Relaxed structures from a DFT study of N on O's site in amorphous In-Ga-Zn oxide (In:Ga:Zn = 1:4:1)

They can include metastable forms and reference structures, such as a clean host or a free molecule. Learned potentials proposed many of the starting structures, and made any amorphous part.

A periodic cell (Ga48In12NO101Zn12, charge +1), relaxed in r2SCAN:
174
Lattice="12.9088 0 0 0 12.9088 0 0 0 12.9088" pbc="T T T"
In 2.794 10.158 0.007
O 8.133 1.359 0.216
O 10.778 9.34 0.336
In 1.234 0.128 0.372
O 4.842 10.835 0.484
Ga 7.26 4.072 0.572
O 6.752 5.899 0.578
O 12.439 1.27 0.699
O 0.095 3.726 0.949
Ga 6.236 9.689 0.859
Zn 10.851 0.17 1.053
Ga 0.869 5.385 1.137
O 7.806 10.718 1.08
Ga 4.56 12.538 1.132
O 10.162 2.154 1.249
Ga 8.907 6.57 1.226
O 12.801 11.483 1.183
O 4.188 6.8 1.449
In 11.901 7.973 1.504
O 2.762 12.304 1.497
O 3.903 2.983 1.617
O 8.864 4.752 1.598
Ga 11.803 2.701 2.006
O 6.976 2.859 1.97
O 2.355 9.584 1.953
Ga 8.539 1.772 2.106
O 0.661 6.916 2.101
Ga 6.013 6.965 2.081
O 7.737 7.734 2.066
O 10.292 7.067 2.375
O 5.472 8.856 2.374
Ga 0.8 10.524 2.525
O 9.326 12.849 2.676
O 4.902 0.404 2.771
O 1.755 4.734 2.841
Ga 2.594 3.129 2.898
Ga 8.392 11.146 2.863
Zn 3.566 5.719 3.026
Ga 3.679 8.891 2.997
O 11.388 4.124 3.148
O 12.701 9.13 3.139
In 5.403 2.464 3.184
Ga 9.562 4.378 3.277
O 1.853 1.558 3.414
O 11.893 1.353 3.465
Zn 2.897 12.776 3.478
O 5.531 5.989 3.557
O 8.995 2.62 3.744
O 2.883 7.398 3.829
Ga 0.898 7.735 3.831
O 9.422 9.999 3.802
In 9.016 7.911 3.885
O 6.873 11.229 3.881
O 1.376 11.566 3.893
Ga 10.6 0.189 4.128
O 3.966 3.696 4.141
Zn 0.038 4.732 4.145
O 8.841 5.701 4.372
Zn 6.147 9.517 4.412
O 4.202 9.986 4.389
Zn 5.748 12.62 4.439
Ga 0.435 1.568 4.599
O 11.505 11.585 4.57
O 12.791 6.49 4.788
O 6.285 1.54 4.934
O 7.174 7.999 4.984
Ga 6.02 6.562 5.244
O 0.499 3.241 5.323
O 3.907 12.628 5.284
Ga 0.367 11.415 5.441
O 10.417 8.304 5.482
O 1.433 8.518 5.495
Ga 10.589 10.169 5.482
In 8.193 1.921 5.609
O 9.774 0.597 5.703
Ga 2.922 7.423 5.844
Ga 3.99 4.298 5.94
Ga 3.52 10.856 5.853
O 0.517 0.346 5.985
Ga 11.686 7.154 6.06
O 4.74 7.623 6.068
O 5.712 4.932 6.191
Ga 8.976 5.424 6.154
O 2.656 5.574 6.238
O 8.287 3.737 6.52
O 12.335 10.192 6.506
Zn 3.796 1.072 6.611
O 10.684 5.695 6.614
O 1.886 10.941 6.625
O 3.105 2.84 6.685
O 9.504 10.876 6.874
Ga 1.344 3.423 6.953
O 4.808 10.397 7.096
Ga 0.971 9.347 7.25
O 7.764 6.162 7.395
Ga 9.905 12.617 7.426
Zn 5.29 8.55 7.649
Ga 6.934 4.42 7.666
O 12.483 7.623 7.726
O 2.427 8.058 7.707
Ga 0.367 0.402 7.833
O 0.328 4.666 7.838
O 8.568 1.037 7.98
Zn 11.294 4.755 8.111
O 4.564 0.352 8.248
O 0.879 2.14 8.24
In 1.443 6.304 8.206
O 11.543 0.054 8.271
O 5.352 3.277 8.325
O 11.014 2.941 8.588
Ga 5.07 11.472 8.569
In 8.586 10.11 8.693
O 6.898 11.551 8.731
O 9.492 8.154 8.766
O 6.944 8.736 8.821
Ga 7.938 7.147 8.942
Ga 9.326 2.405 9.01
O 8.213 3.804 9.135
Ga 11.197 7.562 9.081
O 1.513 12.693 9.144
N 5.749 4.472 9.191
O 1.203 9.762 9.213
O 2.824 5.138 9.294
O 4.669 7.59 9.305
Ga 5.021 1.76 9.354
O 9.433 11.908 9.376
Ga 12.584 2.785 9.512
Ga 7.809 12.893 9.63
Ga 4.47 5.775 9.653
O 10.953 5.839 9.678
In 2.913 8.688 9.77
O 4.378 10.361 9.9
O 6.639 1.422 10.202
Ga 1.063 11.27 10.198
O 1.27 7.091 10.286
Zn 2.016 1.216 10.374
O 3.666 2.208 10.448
O 7.338 6.19 10.429
In 11.025 12.834 10.442
Zn 5.824 9.224 10.451
O 9.462 1.428 10.625
Ga 7.1 4.103 10.599
O 12.601 1.356 10.741
O 11.49 8.378 10.704
O 0.374 3.886 10.793
Zn 1.738 5.159 10.883
O 12.294 11.284 10.955
O 8.757 9.75 11.147
O 7.404 12.228 11.442
O 4.729 6.018 11.522
Ga 0.165 7.794 11.549
In 10.79 5.336 11.68
O 2.02 11.694 11.75
Ga 9.952 8.55 11.774
O 11.067 3.344 11.94
Ga 6.401 6.765 11.901
O 3.219 8.423 11.893
Ga 6.704 0.96 12.049
O 8.469 4.004 11.964
O 6.021 3.39 12.119
Ga 12.903 2.676 12.247
O 6.287 8.579 12.236
O 1.871 1.892 12.313
Ga 9.494 2.431 12.26
Ga 8.63 11.197 12.316
O 9.448 6.865 12.367
In 3.974 2.652 12.48
O 10.312 11.98 12.509
O 0.546 9.219 12.641
Ga 12.052 10.553 12.628
O 5.027 0.798 12.733
O 2.207 5.457 12.74
O 12.358 6.44 12.679
Ga 3.496 6.775 12.693

A periodic cell (Ga48In12NO101Zn12, charge +1), relaxed in HSE06:
174
Lattice="12.9088 0 0 0 12.9088 0 0 0 12.9088" pbc="T T T"
O 8.137 1.367 0.213
O 10.829 9.319 0.336
In 1.236 0.129 0.362
O 4.825 10.837 0.485
Ga 7.248 4.068 0.564
O 6.763 5.904 0.577
O 12.452 1.272 0.715
Ga 6.221 9.695 0.852
Zn 10.854 0.173 1.042
O 0.098 3.728 0.951
Ga 0.882 5.378 1.136
O 7.799 10.708 1.088
Ga 4.548 12.536 1.139
O 10.17 2.144 1.24
Ga 8.891 6.56 1.229
O 12.823 11.48 1.164
O 4.201 6.8 1.416
In 11.888 7.946 1.526
O 2.754 12.342 1.501
O 3.902 2.955 1.616
O 8.859 4.747 1.6
O 2.372 9.614 1.929
Ga 11.803 2.697 2.006
O 6.977 2.856 1.965
Ga 8.546 1.778 2.095
O 0.634 6.888 2.116
Ga 6.006 6.965 2.08
O 7.729 7.715 2.083
O 10.271 7.07 2.378
O 5.464 8.858 2.364
Ga 0.813 10.53 2.508
O 9.317 12.85 2.687
O 4.902 0.394 2.773
O 1.784 4.731 2.833
Ga 2.616 3.126 2.913
Ga 8.388 11.144 2.869
Zn 3.539 5.763 2.991
Ga 3.677 8.925 2.993
O 11.394 4.12 3.142
O 12.723 9.127 3.11
In 5.411 2.441 3.167
Ga 9.572 4.388 3.268
O 1.845 1.577 3.438
O 11.881 1.357 3.478
Zn 2.881 12.794 3.483
O 5.494 6 3.552
O 9.005 2.631 3.725
O 2.869 7.435 3.808
Ga 0.89 7.738 3.835
O 9.412 9.991 3.805
In 9.009 7.906 3.892
O 6.88 11.225 3.893
O 1.364 11.566 3.887
Ga 10.588 0.193 4.135
O 3.99 3.641 4.153
Zn 0.033 4.736 4.155
O 8.861 5.693 4.383
Zn 6.149 9.514 4.408
O 4.202 10.001 4.387
Zn 5.749 12.619 4.44
Ga 0.421 1.575 4.608
O 11.488 11.591 4.581
O 12.774 6.499 4.786
O 6.321 1.534 4.899
O 7.166 7.979 4.975
Ga 5.997 6.559 5.236
O 0.488 3.242 5.334
O 3.904 12.642 5.292
Ga 0.36 11.417 5.434
O 10.417 8.306 5.475
O 1.427 8.505 5.5
Ga 10.584 10.168 5.482
In 8.201 1.947 5.568
O 9.755 0.609 5.705
Ga 2.921 7.426 5.834
Ga 3.524 10.871 5.849
Ga 3.986 4.294 5.926
O 0.498 0.346 5.99
Ga 11.677 7.152 6.067
O 4.734 7.639 6.055
O 5.704 4.939 6.199
Ga 8.978 5.414 6.162
O 2.674 5.585 6.21
O 8.273 3.732 6.519
O 12.339 10.192 6.495
Zn 3.786 1.077 6.631
O 10.677 5.7 6.632
O 1.885 10.936 6.604
O 3.093 2.851 6.696
O 9.505 10.88 6.877
Ga 1.333 3.422 6.963
O 4.807 10.411 7.092
Ga 0.973 9.351 7.24
O 7.778 6.15 7.411
Ga 9.895 12.622 7.426
Zn 5.286 8.56 7.642
Ga 6.933 4.425 7.673
O 12.472 7.629 7.726
O 2.421 8.06 7.702
Ga 0.341 0.411 7.835
O 0.344 4.698 7.813
O 8.576 1.015 8.017
Zn 11.321 4.764 8.123
O 0.838 2.149 8.241
In 1.453 6.317 8.206
O 11.522 0.061 8.279
O 4.575 0.356 8.258
O 5.353 3.282 8.362
O 10.997 2.959 8.615
Ga 5.076 11.474 8.566
In 8.587 10.104 8.676
O 6.902 11.538 8.734
O 9.492 8.158 8.773
O 6.951 8.735 8.815
Ga 7.942 7.149 8.947
Ga 9.318 2.395 9.028
O 8.189 3.778 9.139
Ga 11.198 7.57 9.083
O 1.488 12.707 9.144
N 5.74 4.465 9.187
O 1.226 9.778 9.201
O 2.824 5.158 9.295
O 4.662 7.593 9.288
Ga 5.04 1.753 9.371
O 9.432 11.877 9.392
Ga 12.552 2.75 9.54
Ga 4.474 5.78 9.646
Ga 7.816 12.871 9.63
O 10.966 5.85 9.69
In 2.916 8.692 9.757
O 4.38 10.359 9.884
O 6.644 1.389 10.221
Ga 1.061 11.275 10.193
O 1.265 7.096 10.274
Zn 2.029 1.209 10.382
O 7.342 6.199 10.434
Zn 5.823 9.222 10.442
In 11.011 12.81 10.448
O 3.688 2.177 10.471
O 9.481 1.424 10.64
Ga 7.088 4.117 10.602
O 11.496 8.379 10.705
O 12.568 1.34 10.767
O 0.379 3.858 10.79
Zn 1.719 5.159 10.873
O 12.297 11.281 10.952
O 8.768 9.723 11.182
O 7.426 12.202 11.447
O 4.734 6.039 11.507
Ga 0.173 7.8 11.543
In 10.818 5.351 11.681
O 2.021 11.699 11.743
Ga 9.974 8.537 11.79
Ga 6.402 6.769 11.905
O 3.225 8.428 11.868
O 11.066 3.368 11.956
O 8.45 3.992 11.965
Ga 6.726 0.914 12.055
O 5.997 3.429 12.117
O 6.278 8.581 12.235
O 1.87 1.883 12.308
Ga 9.496 2.444 12.255
Ga 12.904 2.672 12.257
Ga 8.644 11.171 12.328
O 9.474 6.856 12.384
In 3.998 2.625 12.489
O 10.317 11.963 12.517
O 0.59 9.234 12.597
Ga 12.085 10.539 12.621
O 2.195 5.487 12.727
O 12.365 6.457 12.675
Ga 3.498 6.784 12.669
O 5.058 0.791 12.754
In 2.79 10.152 12.886

A periodic cell (Ga48In12NO101Zn12, net moment 1 μB), relaxed in r2SCAN:
174
Lattice="12.9088 0 0 0 12.9088 0 0 0 12.9088" pbc="T T T"
In 2.827 10.143 0.025
O 8.145 1.397 0.23
In 1.278 0.134 0.251
O 10.725 9.357 0.349
O 4.852 10.84 0.49
Ga 7.319 4.066 0.596
O 6.784 5.887 0.62
O 12.521 1.279 0.683
Ga 6.235 9.685 0.894
O 0.18 3.696 0.951
Zn 10.965 0.133 1.073
Ga 0.822 5.418 1.123
O 7.809 10.707 1.097
Ga 4.542 12.561 1.077
O 12.776 11.514 1.162
O 10.21 2.1 1.262
Ga 8.883 6.575 1.281
O 3.886 2.964 1.527
O 4.204 6.745 1.456
In 11.876 8.009 1.515
O 2.751 12.332 1.461
O 8.9 4.748 1.638
Ga 11.842 2.7 1.993
O 7.006 2.867 1.997
O 2.345 9.631 1.969
Ga 8.572 1.756 2.129
O 0.618 6.932 2.122
Ga 5.989 6.97 2.126
O 7.708 7.742 2.116
O 10.276 7.097 2.405
O 5.429 8.867 2.4
Ga 0.784 10.577 2.515
O 4.883 0.405 2.721
O 9.318 12.839 2.695
Ga 2.573 3.158 2.799
O 1.745 4.772 2.834
Ga 8.406 11.133 2.875
In 5.377 2.464 3.126
O 11.415 4.125 3.131
Zn 3.542 5.763 3.058
Ga 3.656 8.988 3.062
O 12.694 9.175 3.138
Ga 9.584 4.355 3.328
O 11.902 1.342 3.449
O 1.848 1.596 3.372
Zn 2.907 12.828 3.479
O 5.506 6.033 3.619
O 9.022 2.592 3.776
O 2.862 7.466 3.824
Ga 0.856 7.762 3.848
O 9.426 9.984 3.818
In 9.004 7.894 3.939
O 6.876 11.195 3.873
O 1.369 11.627 3.877
Ga 10.588 0.215 4.143
O 3.939 3.712 4.059
Zn 0.061 4.743 4.155
O 8.867 5.678 4.425
O 4.197 10.08 4.441
Zn 5.729 12.578 4.364
Zn 6.128 9.509 4.459
Ga 0.45 1.579 4.579
O 11.489 11.595 4.561
O 6.272 1.503 4.841
O 12.744 6.501 4.796
O 7.17 8.005 5.03
O 0.481 3.238 5.332
Ga 6.014 6.567 5.325
O 3.966 12.745 5.312
Ga 0.351 11.44 5.424
O 10.409 8.309 5.509
O 1.399 8.55 5.499
Ga 10.586 10.172 5.488
O 9.743 0.581 5.715
In 8.129 1.883 5.652
Ga 2.913 7.492 5.837
Ga 3.891 4.34 5.854
Ga 3.543 11.008 5.917
O 0.457 0.367 5.972
Ga 11.634 7.118 6.092
O 4.73 7.684 6.076
O 5.602 4.928 6.176
Ga 8.884 5.381 6.23
O 2.606 5.656 6.171
O 8.213 3.698 6.531
O 12.327 10.219 6.504
Zn 4.401 1.311 6.575
O 1.866 10.989 6.61
O 3.109 2.896 6.677
O 10.598 5.702 6.695
O 9.499 10.861 6.891
Ga 1.348 3.382 6.964
Ga 0.966 9.386 7.243
O 4.773 10.425 7.159
O 7.605 6.108 7.376
Ga 9.924 12.598 7.439
O 5.78 2.449 7.562
Ga 6.687 4.141 7.615
O 12.448 7.601 7.742
O 2.409 8.086 7.709
Zn 5.259 8.586 7.674
Ga 0.394 0.38 7.82
O 0.333 4.661 7.806
O 8.601 0.998 8.008
Zn 11.309 4.732 8.136
In 1.43 6.315 8.163
O 11.569 0.022 8.277
O 0.903 2.12 8.28
O 4.428 0.271 8.375
O 11.007 2.911 8.581
In 8.565 10.082 8.709
Ga 5.028 11.472 8.663
O 9.452 8.106 8.757
O 6.92 8.715 8.827
O 6.879 11.521 8.775
Ga 7.883 7.097 8.89
Ga 9.309 2.394 9.03
Ga 11.158 7.523 9.095
Ga 5.184 1.784 9.174
O 8.213 3.796 9.15
O 1.179 9.789 9.193
O 1.519 12.707 9.16
N 5.791 4.596 9.268
O 2.829 5.208 9.297
O 4.64 7.636 9.345
O 9.437 11.872 9.396
Ga 12.554 2.718 9.531
Ga 7.815 12.866 9.637
Ga 4.476 5.827 9.694
O 10.957 5.804 9.717
In 2.862 8.695 9.79
O 4.35 10.334 9.976
Zn 2.233 1.318 10.134
O 6.702 1.43 10.193
Ga 1.057 11.288 10.195
O 3.843 2.368 10.28
O 1.213 7.11 10.276
O 7.388 6.213 10.47
Zn 5.797 9.174 10.472
In 11.014 12.81 10.452
O 9.485 1.428 10.649
Ga 7.144 4.125 10.614
O 11.439 8.357 10.719
O 12.534 1.333 10.777
O 0.411 3.842 10.755
Zn 1.698 5.19 10.86
O 12.295 11.264 10.963
O 8.726 9.754 11.16
O 7.421 12.248 11.47
O 4.738 6.026 11.566
Ga 0.109 7.761 11.569
In 10.681 5.32 11.712
O 2.029 11.622 11.743
Ga 9.909 8.548 11.792
Ga 6.421 6.753 11.944
O 3.177 8.403 11.914
Ga 6.732 1.002 12.035
O 11.107 3.355 11.994
O 8.545 4.032 11.985
O 1.955 1.864 12.129
O 6.101 3.38 12.127
Ga 0.035 2.67 12.221
Ga 9.543 2.413 12.278
O 6.271 8.565 12.277
Ga 8.632 11.201 12.336
In 4.022 2.667 12.372
O 9.402 6.882 12.416
O 10.317 11.982 12.529
Ga 12.027 10.54 12.632
O 5.034 0.804 12.672
O 2.158 5.498 12.723
O 12.306 6.405 12.704
Ga 3.487 6.767 12.717
O 0.474 9.166 12.697

A periodic cell (Ga48In12NO101Zn12, net moment 1 μB), relaxed in HSE06:
174
Lattice="12.9088 0 0 0 12.9088 0 0 0 12.9088" pbc="T T T"
In 2.817 10.141 0
In 1.283 0.138 0.242
O 8.148 1.407 0.224
O 10.775 9.338 0.351
O 4.833 10.842 0.491
Ga 7.314 4.067 0.586
O 6.787 5.893 0.621
O 12.539 1.284 0.692
O 0.176 3.702 0.948
Ga 6.221 9.695 0.885
Zn 10.978 0.138 1.052
Ga 0.829 5.415 1.12
O 7.805 10.698 1.106
O 12.798 11.514 1.145
Ga 4.529 12.558 1.088
O 10.22 2.086 1.247
Ga 8.874 6.572 1.287
O 4.208 6.766 1.434
O 3.89 2.947 1.524
In 11.865 7.987 1.538
O 2.74 12.361 1.461
O 8.898 4.75 1.637
O 2.363 9.657 1.95
Ga 11.841 2.699 1.989
O 7.014 2.866 1.986
Ga 8.581 1.761 2.115
O 0.59 6.905 2.14
Ga 5.983 6.973 2.124
O 7.703 7.723 2.135
O 10.259 7.102 2.415
O 5.428 8.873 2.392
Ga 0.8 10.583 2.5
O 4.868 0.397 2.729
O 9.304 12.844 2.71
Ga 2.599 3.153 2.812
O 1.772 4.765 2.823
Ga 8.4 11.134 2.884
Zn 3.521 5.797 3.031
In 5.391 2.447 3.105
O 11.423 4.127 3.118
Ga 3.656 9.004 3.053
O 12.717 9.174 3.113
Ga 9.598 4.375 3.316
O 1.842 1.613 3.395
O 11.894 1.347 3.455
Zn 2.897 12.845 3.484
O 5.472 6.042 3.61
O 9.047 2.611 3.747
O 2.846 7.494 3.81
O 9.413 9.979 3.826
Ga 0.849 7.766 3.855
In 8.995 7.891 3.949
O 6.877 11.197 3.883
O 1.362 11.627 3.873
Ga 10.583 0.215 4.144
O 3.965 3.664 4.067
Zn 0.06 4.754 4.151
O 8.879 5.671 4.436
Zn 6.131 9.509 4.448
O 4.196 10.082 4.436
Zn 5.737 12.592 4.373
Ga 0.437 1.589 4.586
O 11.477 11.598 4.57
O 6.339 1.503 4.775
O 12.732 6.51 4.801
O 7.157 7.986 5.023
O 0.463 3.245 5.335
Ga 5.989 6.563 5.311
O 3.974 12.751 5.329
Ga 0.35 11.444 5.418
O 10.409 8.31 5.504
O 1.396 8.537 5.506
Ga 10.584 10.171 5.489
In 8.159 1.916 5.584
O 9.739 0.597 5.716
Ga 3.894 4.328 5.844
Ga 2.908 7.484 5.832
Ga 3.551 11.01 5.911
O 0.447 0.368 5.973
O 2.619 5.652 6.148
Ga 11.623 7.113 6.101
O 4.72 7.682 6.071
O 5.601 4.927 6.174
Ga 8.879 5.37 6.238
O 8.203 3.686 6.531
O 12.334 10.219 6.495
Zn 4.323 1.301 6.63
O 1.872 10.984 6.588
O 3.08 2.907 6.676
O 10.589 5.699 6.704
O 9.502 10.865 6.893
Ga 1.326 3.397 6.964
Ga 0.975 9.394 7.232
O 4.775 10.428 7.153
O 7.619 6.09 7.396
Ga 9.916 12.602 7.435
O 5.742 2.446 7.575
Ga 6.676 4.12 7.616
O 12.432 7.6 7.746
O 2.399 8.082 7.707
Zn 5.26 8.588 7.666
Ga 0.369 0.397 7.819
O 0.337 4.693 7.795
O 8.61 0.968 8.046
Zn 11.318 4.744 8.149
In 1.429 6.329 8.174
O 11.55 0.03 8.281
O 0.86 2.136 8.27
O 4.426 0.257 8.402
O 10.988 2.933 8.615
In 8.569 10.072 8.693
Ga 5.037 11.462 8.659
O 9.452 8.11 8.762
O 6.928 8.71 8.822
O 6.885 11.503 8.779
Ga 7.887 7.094 8.895
Ga 9.3 2.378 9.046
Ga 11.156 7.53 9.102
Ga 5.198 1.763 9.191
O 8.17 3.75 9.153
O 1.205 9.809 9.18
O 1.495 12.729 9.157
N 5.786 4.618 9.261
O 2.826 5.227 9.302
O 4.632 7.646 9.332
O 9.442 11.835 9.415
Ga 12.53 2.697 9.551
Ga 7.828 12.838 9.639
Ga 4.469 5.844 9.692
O 10.954 5.816 9.732
In 2.865 8.704 9.779
O 4.353 10.331 9.964
Zn 2.24 1.315 10.151
O 6.702 1.384 10.209
Ga 1.059 11.299 10.187
O 3.863 2.345 10.3
O 1.208 7.117 10.27
O 7.392 6.221 10.48
Zn 5.798 9.169 10.465
In 11.007 12.79 10.454
Ga 7.134 4.145 10.619
O 9.502 1.418 10.662
O 11.447 8.358 10.723
O 12.511 1.325 10.795
O 0.416 3.821 10.753
Zn 1.681 5.191 10.856
O 12.303 11.266 10.96
O 8.736 9.724 11.195
O 7.445 12.216 11.478
O 4.739 6.052 11.556
Ga 0.117 7.767 11.57
In 10.701 5.331 11.718
O 2.031 11.631 11.736
Ga 9.932 8.535 11.809
Ga 6.421 6.757 11.949
O 3.182 8.414 11.893
Ga 6.755 0.948 12.04
O 11.107 3.373 12.002
O 8.538 4.029 11.983
O 1.962 1.86 12.131
O 6.085 3.424 12.12
Ga 0.036 2.67 12.228
Ga 9.544 2.425 12.27
O 6.264 8.567 12.28
Ga 8.65 11.172 12.35
In 4.049 2.643 12.378
O 9.427 6.874 12.436
O 10.327 11.961 12.536
Ga 12.06 10.529 12.625
O 5.066 0.799 12.7
O 2.148 5.532 12.715
O 12.311 6.42 12.703
Ga 3.487 6.783 12.7
O 0.518 9.181 12.663

A periodic cell (Ga48In12NO101Zn12, charge -1), relaxed in r2SCAN:
174
Lattice="12.9088 0 0 0 12.9088 0 0 0 12.9088" pbc="T T T"
In 2.664 10.008 0.071
Ga 6.727 4.156 0.223
In 1.05 0.048 0.323
O 7.863 1.379 0.333
O 10.789 9.3 0.302
O 6.817 6.024 0.376
O 4.883 10.69 0.51
O 12.206 1.238 0.812
O 12.825 3.767 0.976
Zn 10.53 0.232 1.114
Ga 0.865 5.351 1.133
Ga 8.824 6.601 1.131
Ga 6.419 9.48 1.146
Ga 4.356 12.372 1.099
O 7.906 10.625 1.191
O 12.759 11.398 1.202
O 9.893 2.204 1.344
O 4.287 6.446 1.4
In 11.885 7.941 1.516
O 2.574 12.148 1.482
O 3.69 2.891 1.623
O 8.969 4.849 1.564
O 6.753 3.294 1.829
O 7.612 7.848 1.935
O 2.29 9.513 2.043
Ga 11.615 2.705 2.062
O 0.628 6.876 2.135
Ga 5.987 6.869 2.113
Ga 8.188 2.076 2.257
O 10.175 7.194 2.337
O 5.326 8.722 2.466
Ga 0.77 10.526 2.579
O 4.632 0.342 2.695
O 9.434 12.725 2.739
In 5.266 2.42 2.93
Ga 2.453 3.082 2.946
O 1.698 4.716 2.869
Ga 8.465 11.129 2.946
Zn 3.594 5.667 3.074
O 11.395 4.154 3.221
Ga 3.609 8.947 3.151
O 12.663 9.112 3.155
Ga 9.591 4.583 3.258
O 1.741 1.518 3.478
Zn 2.827 12.777 3.52
O 11.775 1.415 3.591
O 6.908 1.298 3.713
O 5.602 5.964 3.657
O 8.914 2.916 3.776
O 2.88 7.361 3.821
O 6.836 11.115 3.782
Ga 0.871 7.717 3.857
O 1.327 11.581 3.945
In 9.06 7.938 3.966
O 9.446 10.005 3.961
O 3.921 3.659 4.082
Ga 10.551 0.164 4.201
Zn 0.049 4.717 4.201
Zn 5.745 12.576 4.169
O 4.166 10.132 4.429
O 8.947 5.806 4.494
Zn 6.068 9.49 4.493
Ga 0.34 1.581 4.676
O 11.489 11.611 4.748
O 12.746 6.485 4.816
O 7.202 8.045 4.934
O 4.101 12.771 5.304
O 0.549 3.24 5.411
Ga 6.12 6.589 5.363
In 7.987 2.011 5.466
O 1.454 8.557 5.468
Ga 0.37 11.413 5.527
O 10.451 8.318 5.598
Ga 10.598 10.178 5.639
O 9.587 0.654 5.693
Ga 3.848 4.332 5.834
Ga 2.956 7.487 5.84
Ga 3.58 11.06 5.932
O 4.779 7.748 5.957
O 0.426 0.356 6.051
Ga 11.681 7.11 6.137
O 5.506 4.991 6.248
O 2.603 5.658 6.187
Ga 8.947 5.398 6.286
O 6.111 2.197 6.536
O 8.24 3.739 6.613
O 12.374 10.204 6.645
O 1.912 10.963 6.636
Zn 4.416 1.255 6.717
O 3.195 2.905 6.785
O 10.66 5.706 6.799
Ga 1.411 3.337 7.049
O 9.513 10.967 6.99
O 7.594 6.29 7.17
O 4.768 10.436 7.177
Ga 6.513 3.857 7.335
Ga 1.037 9.334 7.302
Ga 9.854 12.747 7.4
Zn 5.342 8.616 7.603
O 12.592 7.616 7.725
O 2.482 8.065 7.695
Ga 0.255 0.348 7.883
O 0.446 4.595 7.959
O 8.652 1.203 8.111
Zn 11.351 4.697 8.247
In 1.569 6.265 8.216
O 11.442 0.037 8.345
O 4.236 0.235 8.345
O 1.061 2.009 8.342
O 7.035 8.896 8.463
O 11.28 2.805 8.558
Ga 7.95 7.348 8.608
Ga 5.02 11.518 8.644
O 9.59 8.217 8.75
In 8.553 10.222 8.805
O 6.838 11.732 8.753
Ga 9.578 2.482 9.135
O 4.742 7.442 9.066
Ga 11.28 7.601 9.056
O 1.39 12.538 9.111
N 6.017 4.222 9.191
O 9.086 4.215 9.195
O 2.996 5.05 9.292
O 1.332 9.66 9.32
Zn 2.772 0.95 9.369
Ga 7.756 0.218 9.498
Ga 4.693 5.675 9.525
Ga 12.769 2.671 9.623
O 9.28 12.003 9.572
O 11.319 5.911 9.742
In 3.143 8.621 9.798
O 4.399 10.418 10.037
Ga 5.363 2.772 10.243
Ga 7.664 4.653 10.167
O 7.5 6.521 10.273
O 1.431 6.995 10.301
Ga 1.059 11.185 10.262
O 6.581 1.36 10.413
O 3.617 2.283 10.405
In 10.921 12.835 10.565
O 9.364 1.496 10.734
O 11.612 8.431 10.681
Zn 1.821 5.018 10.835
O 12.434 1.339 10.879
O 0.295 3.894 10.916
O 12.272 11.292 11.016
O 8.821 9.711 11.129
O 4.878 6.105 11.384
Ga 0.282 7.764 11.482
Zn 5.645 10.447 11.458
In 11.019 5.338 11.683
Ga 6.45 7.054 11.727
Ga 10.031 8.499 11.694
O 7.061 11.865 11.686
O 8.059 3.923 11.847
O 2.012 11.592 11.798
O 10.862 3.372 12.032
O 3.279 8.316 11.961
O 5.4 3.388 12.062
Ga 6.566 0.688 12.169
Ga 12.726 2.622 12.345
O 9.56 6.826 12.31
O 6.346 8.769 12.315
Ga 9.25 2.506 12.366
Ga 8.598 11.069 12.373
In 3.564 2.443 12.529
O 10.168 12.019 12.523
O 1.617 1.886 12.56
Ga 3.589 6.608 12.646
O 0.592 9.171 12.63
Ga 12.075 10.481 12.64
O 4.822 0.662 12.72
O 2.242 5.34 12.732
O 12.478 6.476 12.691
